Relaxed surfaces of AlYBi2Sr4O12 (P21/c)

Miller indices refer to the conventional cell with roughly a = 11.5 Å, b = 5.8 Å, c = 10.0 Å, beta = 125.2°. A slab's termination, or an adsorbate's site, needn't be the most stable one. Unless it was free, the lattice is the bulk crystal's, which may come from another functional.

A (101) slab (6 Al, 12 Bi, 72 O, 24 Sr and 6 Y atoms), relaxed in r2SCAN+rVV10:
120
Lattice="5.7677 0 0 0 19.0713 0 0 0 30.3815" pbc="T T F"
Bi 2.871 1.574 7.693
O 1.101 0.913 8.422
O 0.07 4.918 8.522
Sr 2.602 5.411 8.46
O 2.382 10.05 8.531
O 2.758 14.197 8.604
Sr 0.204 14.353 8.742
O 3.881 9.876 8.8
O 4.05 0.443 8.89
O 3.005 3.091 9.106
O 1.323 7.562 9.124
Y 0.008 18.134 9.052
O 1.779 16.948 9.342
O 3.919 7.112 9.487
Al 2.821 8.525 9.455
O 4.69 16.335 9.531
Sr 5.613 2.693 9.688
Sr 3.136 12.082 9.767
O 5.699 12.326 9.767
Bi 5.754 6.219 10.112
Bi 2.925 15.463 10.209
Sr 0.162 9.908 10.372
O 1.686 5.193 10.897
Sr 2.773 18.882 11.023
O 2.575 9.073 11.139
O 1.22 14.462 11.08
O 0.113 18.535 11.123
O 4.644 4.765 11.223
O 4.221 14.109 11.262
Y 2.895 3.442 11.431
Al 5.763 12.913 11.499
O 1.208 2.055 11.695
O 5.625 7.489 11.705
O 1.549 11.768 11.794
O 4.199 1.732 11.89
O 4.558 11.351 11.943
O 2.992 16.667 12.043
Sr 5.589 16.245 12.148
Sr 3.091 6.858 12.173
Bi 0.016 0.72 12.772
Bi 2.844 10.421 12.758
Sr 2.69 13.946 13.237
Sr 0.135 4.202 13.432
O 0.068 13.554 13.409
O 1.73 18.791 13.516
O 2.768 3.773 13.577
O 4.006 9.017 13.738
O 1.299 9.489 13.744
O 4.428 18.446 13.684
Y 0.007 7.771 13.905
Al 2.899 17.251 13.92
O 1.661 6.317 14.174
O 1.33 16.16 14.229
O 3.027 11.765 14.312
O 4.471 6.007 14.366
O 4.055 15.789 14.396
O 5.709 1.929 14.503
Sr 5.583 11.281 14.503
Sr 3.083 1.558 14.663
Bi 5.761 14.775 15.142
Bi 2.877 5.019 15.24
Sr 0.199 18.236 15.718
Sr 2.699 8.513 15.879
O 2.825 17.865 15.878
O 1.171 4.005 15.985
O 1.587 13.787 16.016
O 0.143 8.029 16.069
O 4.214 3.634 16.152
O 4.545 13.477 16.208
Al 0.015 2.544 16.462
Y 2.891 12.023 16.476
O 4.183 10.305 16.637
O 1.122 10.777 16.643
O 1.544 1.348 16.698
O 5.652 16.022 16.804
O 4.614 1.003 16.865
Sr 3.018 15.592 16.95
O 2.952 6.24 16.972
Sr 5.574 5.848 17.145
Bi 2.899 0.003 17.609
Bi 5.728 9.373 17.624
Sr 2.706 3.549 18.234
Sr 0.207 12.936 18.208
O 0.108 3.127 18.338
O 1.674 8.443 18.439
O 1.316 18.062 18.491
O 4.433 8.026 18.587
O 2.742 12.305 18.676
O 4.091 17.739 18.687
Al 2.88 6.881 18.882
Y 0.011 16.352 18.951
O 1.338 5.685 19.12
O 5.459 10.721 19.242
O 1.76 15.029 19.158
O 2.997 1.26 19.258
O 4.104 5.332 19.302
Sr 5.657 0.912 19.358
O 4.57 14.601 19.484
Sr 3.045 9.886 20.01
Bi 0.041 4.331 20.172
Bi 2.87 13.575 20.269
O 2.815 7.468 20.615
Sr 0.252 7.712 20.614
Sr 2.729 17.101 20.693
O 1.806 3.459 20.85
Al 5.705 11.269 20.927
O 1.035 12.682 20.895
O 4.663 2.846 21.039
Y 2.892 1.66 21.329
O 4.207 12.232 21.258
O 0.121 16.704 21.276
O 1.166 0.28 21.491
Sr 3.088 5.441 21.639
O 0.997 9.918 21.581
O 5.642 5.597 21.777
O 5.266 9.744 21.851
Sr 5.486 14.383 21.922
O 2.954 14.876 21.86
O 3.985 18.881 21.96
Bi 5.755 18.22 22.688

A (100) slab (4 Al, 8 Bi, 48 O, 16 Sr and 4 Y atoms), relaxed in r2SCAN+rVV10 with the first 46 atoms held:
80
Lattice="5.7677 0 0 0 9.9518 0 0 0 35.8801" pbc="T T F"
O 4.629 1.074 12.329
O 4.022 6.05 12.329
Y 2.884 0.053 13.203
Y 0 5.029 13.203
O 1.745 4.008 14.076
O 1.138 8.984 14.076
Sr 0.149 1.694 14.49
O 4.528 3.774 14.513
Sr 2.734 6.67 14.49
O 4.124 8.749 14.513
O 2.753 1.447 14.875
O 0.131 6.423 14.875
Bi 2.878 3.334 15.683
Bi 0.006 8.31 15.683
O 5.698 0.294 16.561
O 2.954 5.27 16.561
O 1.151 2.852 16.821
O 1.733 7.828 16.821
Sr 3.094 0.006 16.872
Sr 5.558 4.982 16.872
O 4.199 2.588 17.175
O 4.453 7.564 17.175
Al 0 1.729 17.94
Al 2.884 6.705 17.94
O 1.569 0.87 18.705
O 1.315 5.846 18.705
Sr 2.674 3.452 19.008
Sr 0.21 8.428 19.008
O 4.617 0.606 19.059
O 4.035 5.582 19.059
O 0.07 3.164 19.319
O 2.814 8.14 19.319
Bi 2.89 0.124 20.197
Bi 5.762 5.1 20.197
O 3.015 2.011 21.006
O 5.636 6.987 21.006
Sr 5.618 1.764 21.39
O 1.644 4.66 21.367
Sr 3.033 6.74 21.39
O 1.24 9.636 21.367
O 4.629 4.426 21.804
O 4.022 9.402 21.804
Y 2.884 3.405 22.678
Y 0 8.381 22.678
O 1.138 2.384 23.551
O 1.745 7.36 23.551
O 3.671 4.181 7.744
Sr 5.538 4.834 8.862
O 1.24 2.532 9.024
Al 2.786 3.431 8.953
Sr 2.64 0.209 9.497
O 4.424 7.001 9.592
O 3.839 2.251 9.818
O 0.134 9.911 9.859
O 2.31 4.713 10.153
Bi 5.764 1.814 10.669
Bi 2.876 6.611 10.804
O 5.556 3.712 11.421
O 2.866 8.65 11.361
Sr 5.582 8.464 11.825
O 1.641 1.381 11.926
O 1.246 6.493 12.045
Sr 3.111 3.312 12.117
O 4.13 1.941 23.835
Sr 0.227 5.122 23.763
O 4.525 7.053 23.954
Sr 2.698 9.922 24.055
O 2.672 4.722 24.459
O 5.75 9.736 24.519
Bi 5.76 1.823 25.076
Bi 2.88 6.62 25.211
O 5.194 3.721 25.727
O 3.018 8.475 26.021
O 0.956 6.183 26.063
O 1.54 1.433 26.288
Sr 5.524 8.225 26.383
Al 5.67 5.003 26.927
O 4.124 5.902 26.856
Sr 2.655 3.6 27.019
O 0.787 4.253 28.136

A (101) slab (10 Al, 20 Bi, 120 O, 40 Sr and 10 Y atoms), relaxed in r2SCAN+rVV10 with the first 80 atoms held:
200
Lattice="5.7677 0 0 0 19.0713 0 0 0 40.2699" pbc="T T F"
Bi 2.878 5.035 15.265
Sr 0.21 18.238 15.737
Sr 2.734 8.522 15.888
O 1.644 13.797 15.913
O 2.814 17.834 15.864
O 1.151 4.051 16.014
O 0.131 8.117 16.099
O 4.199 3.646 16.19
O 4.629 13.376 16.176
Al 0 2.521 16.427
Y 2.884 12.056 16.427
O 1.569 1.395 16.664
O 1.138 10.736 16.678
O 4.617 0.99 16.84
O 5.636 15.995 16.755
O 4.124 10.316 16.94
O 2.954 6.279 16.99
Sr 3.033 15.59 16.966
Sr 5.558 5.874 17.116
Bi 2.89 0.006 17.588
Bi 0.006 9.353 17.737
Sr 2.674 3.485 18.209
O 0.07 3.081 18.336
Sr 0.149 12.84 18.36
O 1.24 18.115 18.385
O 1.733 8.37 18.486
O 2.753 12.436 18.571
O 4.022 17.695 18.648
O 4.453 7.965 18.662
Al 2.884 6.839 18.899
Y 0 16.375 18.899
O 1.315 5.713 19.136
O 1.745 15.055 19.15
O 3.015 1.242 19.227
O 4.035 5.308 19.312
Sr 5.618 0.837 19.438
O 4.528 14.634 19.413
O 5.698 10.597 19.462
Sr 3.094 10.193 19.589
Bi 5.762 4.324 20.061
Bi 2.878 13.672 20.209
Sr 0.21 7.804 20.681
O 2.814 7.399 20.808
Sr 2.734 17.159 20.832
O 1.644 3.362 20.857
O 1.151 12.688 20.958
O 0.131 16.754 21.043
O 4.629 2.942 21.12
O 4.199 12.283 21.134
Y 2.884 1.622 21.371
Al 0 11.157 21.371
O 1.138 0.302 21.622
O 1.569 10.032 21.608
O 5.636 5.56 21.699
O 4.617 9.627 21.784
Sr 3.033 5.156 21.91
O 2.954 14.916 21.934
O 4.124 18.953 21.885
Sr 5.558 14.511 22.061
Bi 2.89 8.643 22.533
Bi 0.006 17.99 22.681
Sr 2.674 12.122 23.153
Sr 0.149 2.406 23.304
O 1.24 7.68 23.33
O 0.07 11.717 23.28
O 1.733 17.006 23.43
O 2.753 2.001 23.515
O 4.022 7.26 23.592
O 4.453 16.602 23.606
Y 0 5.94 23.843
Al 2.884 15.476 23.843
O 1.745 4.62 24.094
O 1.315 14.35 24.08
O 3.015 9.879 24.171
O 4.035 13.945 24.256
O 5.698 0.163 24.406
O 4.528 4.2 24.357
Sr 5.618 9.474 24.382
Sr 3.094 18.829 24.533
Bi 5.762 12.961 25.005
Bi 2.872 1.588 7.701
O 1.1 0.927 8.421
O 0.079 4.915 8.544
Sr 2.603 5.412 8.469
O 2.381 10.049 8.56
O 2.761 14.211 8.595
Sr 0.209 14.364 8.739
O 3.881 9.874 8.812
O 4.05 0.455 8.896
Y 0.011 18.143 9.05
O 3.003 3.097 9.124
O 1.328 7.559 9.133
O 1.783 16.962 9.341
O 3.929 7.108 9.493
Al 2.828 8.517 9.469
O 4.693 16.346 9.524
Sr 5.611 2.689 9.7
Sr 3.147 12.099 9.757
O 5.714 12.331 9.76
Bi 5.76 6.222 10.13
Bi 2.928 15.474 10.204
Sr 0.177 9.92 10.351
O 1.691 5.205 10.924
Sr 2.773 18.885 11.029
O 1.227 14.469 11.072
O 0.114 18.554 11.119
O 4.646 4.772 11.242
O 2.585 9.043 11.157
O 4.226 14.11 11.244
Y 2.896 3.446 11.442
Al 0.006 12.917 11.496
O 1.199 2.077 11.717
O 5.624 7.488 11.73
O 1.569 11.759 11.78
O 4.192 1.736 11.909
O 4.573 11.338 11.922
O 3 16.676 12.036
Sr 5.588 16.254 12.141
Sr 3.107 6.847 12.198
Bi 2.866 10.416 12.741
Bi 0.014 0.724 12.782
Sr 2.691 13.942 13.224
Sr 0.146 4.228 13.431
O 0.075 13.526 13.379
O 1.73 18.805 13.516
O 2.77 3.806 13.589
O 4.43 18.45 13.69
O 4.035 9.048 13.776
O 1.33 9.498 13.756
Y 0.025 7.797 13.925
Al 2.894 17.238 13.933
O 1.678 6.354 14.211
O 1.32 16.157 14.192
O 3.07 11.744 14.297
O 4.491 6.027 14.419
O 4.054 15.761 14.374
O 5.7 1.968 14.501
Sr 5.607 11.286 14.52
Sr 3.087 1.563 14.645
Bi 0.001 14.753 15.117
Bi 2.885 3.243 25.153
Sr 0.204 16.434 25.625
Sr 2.723 6.71 25.75
O 2.816 16.028 25.769
O 1.17 2.235 25.896
O 1.607 11.969 25.851
O 0.186 6.253 25.973
O 4.204 1.839 26.078
O 4.562 11.642 26.059
Al 0.01 0.759 26.337
Y 2.909 10.199 26.345
O 4.214 8.499 26.514
O 1.151 8.948 26.494
O 1.546 18.618 26.58
O 5.654 14.19 26.681
Sr 3.03 13.768 26.839
O 4.614 18.262 26.754
O 2.959 4.471 26.891
Sr 5.575 4.054 27.046
Bi 5.75 7.581 27.528
Bi 2.898 17.272 27.488
Sr 2.704 1.743 28.129
Sr 0.223 11.149 28.072
O 0.117 1.32 28.234
O 1.689 6.658 28.348
O 1.308 16.26 28.361
O 4.453 6.237 28.49
O 2.741 10.508 28.54
O 4.083 15.919 28.553
Al 2.889 5.079 28.774
Y 0.012 14.55 28.828
O 1.342 3.886 29.026
O 1.762 13.224 29.028
O 5.469 8.953 29.113
O 4.111 3.528 29.198
Sr 5.656 18.182 29.241
O 2.998 18.513 29.151
O 4.574 12.791 29.346
Sr 3.061 8.076 29.919
Bi 0.044 2.523 30.065
Bi 2.877 11.774 30.14
O 2.83 5.665 30.51
Sr 0.263 5.898 30.512
Sr 2.727 15.307 30.57
O 1.809 1.65 30.746
Al 5.712 9.48 30.801
O 1.045 10.888 30.777
O 4.666 1.034 30.929
O 4.212 10.437 31.137
O 0.12 14.9 31.145
Y 2.895 18.924 31.22
O 1.167 17.541 31.374
Sr 3.093 3.632 31.53
O 0.997 8.123 31.458
O 5.645 3.785 31.675
O 5.265 7.948 31.71
O 2.963 13.081 31.726
Sr 5.487 12.584 31.801
O 3.984 17.069 31.849
Bi 5.756 16.409 32.569
